Relaxed surfaces of KSb (P21/c)

Miller indices refer to the conventional cell with roughly a = 7.2 Å, b = 7.0 Å, c = 13.4 Å, beta = 114.9°. A slab's termination, or an adsorbate's site, needn't be the most stable one. Unless it was free, the lattice is the bulk crystal's, which may come from another functional.

A (100) slab (16 K and 16 Sb atoms), relaxed in r2SCAN:
32
Lattice="6.9911 0 0 0 13.4757 0 0 0 25.7844" pbc="T T F"
K 0.774 6.687 7.816
K 2.721 13.425 7.816
K 4.504 3.91 7.953
K 5.983 10.647 7.953
Sb 6.196 0.805 8.379
Sb 1.084 2.993 8.438
Sb 4.291 7.543 8.379
Sb 2.411 9.731 8.438
Sb 4.614 0.679 10.764
Sb 2.701 2.854 10.794
Sb 5.873 7.417 10.764
Sb 0.794 9.592 10.794
K 2.379 6.435 11.294
K 1.116 13.172 11.294
K 6.228 3.794 11.444
K 4.259 10.532 11.444
K 2.732 2.944 14.34
K 0.763 9.682 14.34
K 5.875 0.303 14.49
K 4.612 7.041 14.49
Sb 6.197 3.883 14.99
Sb 1.118 6.059 15.02
Sb 4.29 10.621 14.99
Sb 2.377 12.797 15.02
Sb 4.58 3.744 17.346
Sb 5.907 10.482 17.346
Sb 2.701 5.933 17.406
Sb 0.795 12.671 17.406
K 1.008 2.828 17.831
K 2.487 9.566 17.831
K 4.27 0.051 17.968
K 6.217 6.789 17.968

A (101) slab (24 K and 24 Sb atoms), relaxed in r2SCAN:
48
Lattice="6.9911 0 0 0 17.781 0 0 0 32.6844" pbc="T T F"
K 4.678 1.413 7.754
Sb 1.205 1.021 8.609
K 2.87 15.756 9.241
Sb 6.389 16.714 9.447
K 6.095 13.236 10.316
Sb 2.944 1.874 10.744
K 6.49 2.883 11.139
Sb 2.508 12.603 11.111
K 0.847 9.566 11.661
Sb 4.759 17.589 11.653
Sb 4.379 10.556 11.881
K 1.266 16.928 12.514
K 4.528 7.065 12.82
Sb 0.891 13.374 13.341
Sb 1.117 6.43 13.606
K 4.361 14.483 13.581
K 2.792 3.294 14.025
Sb 5.961 11.353 14.134
Sb 6.26 4.376 14.367
K 2.45 10.631 14.97
K 5.844 0.877 15.248
Sb 2.745 7.145 15.846
Sb 2.367 0.165 16.086
K 6.257 8.254 16.108
Sb 4.624 5.089 16.598
K 0.734 14.781 16.576
Sb 4.246 15.89 16.839
K 1.147 4.377 17.436
K 4.541 12.404 17.714
Sb 0.732 0.877 18.317
Sb 1.03 11.682 18.55
K 4.2 1.959 18.66
K 2.63 8.551 19.103
Sb 5.875 16.605 19.079
Sb 6.1 9.66 19.344
K 2.463 15.969 19.865
K 5.725 6.106 20.17
Sb 2.612 12.478 20.803
Sb 2.233 5.445 21.031
K 6.144 13.469 21.023
K 0.501 2.371 21.545
Sb 4.483 10.432 21.574
Sb 4.047 3.38 21.941
K 0.896 9.799 22.369
Sb 0.603 6.321 23.237
K 4.121 7.279 23.443
Sb 5.786 4.232 24.075
K 2.313 3.84 24.93

A (001) slab (8 K and 8 Sb atoms), relaxed in r2SCAN:
16
Lattice="6.9911 0 0 0 7.2287 0 0 0 26.9629" pbc="T T F"
K 4.554 4.138 8.013
Sb 1.119 4.477 8.882
K 6.459 0.286 9.537
Sb 2.893 6.532 9.879
Sb 6.344 3.527 10.934
K 2.81 2.526 11.41
Sb 4.659 5.609 11.966
K 1.211 5.695 13.028
K 5.78 1.534 13.935
Sb 2.332 1.62 14.997
K 4.181 4.703 15.553
Sb 0.647 3.702 16.029
Sb 4.098 0.697 17.084
K 0.532 6.942 17.426
Sb 5.872 2.752 18.081
K 2.437 3.091 18.949

A (10-1) slab (16 K and 16 Sb atoms), relaxed in r2SCAN:
32
Lattice="6.9911 0 0 0 12.3099 0 0 0 31.4959" pbc="T T F"
K 0.506 8.661 7.927
Sb 4.044 8.798 8.851
Sb 2.261 10.654 10.142
K 5.815 11.638 10.208
Sb 5.752 7.425 10.713
K 2.185 6.387 10.778
K 2.744 1.718 11.43
Sb 0.596 9.253 12.022
Sb 6.248 2.206 12.322
K 4.134 9.651 13.044
Sb 1.163 4.034 13.509
K 4.67 5.145 13.595
K 1.136 12.036 14.243
Sb 4.674 0.82 14.271
K 0.694 7.41 15.034
Sb 2.791 2.683 15.426
Sb 4.2 7.824 16.07
K 6.297 3.097 16.462
Sb 2.317 9.687 17.225
K 5.855 10.781 17.253
K 2.321 5.362 17.901
Sb 5.828 6.473 17.987
K 2.857 0.856 18.452
Sb 0.743 8.301 19.174
Sb 6.395 1.254 19.474
K 4.247 8.789 20.066
K 4.807 4.12 20.718
Sb 1.239 3.082 20.782
K 1.176 11.179 21.288
Sb 4.73 12.163 21.354
Sb 2.947 1.709 22.645
K 6.485 1.846 23.569
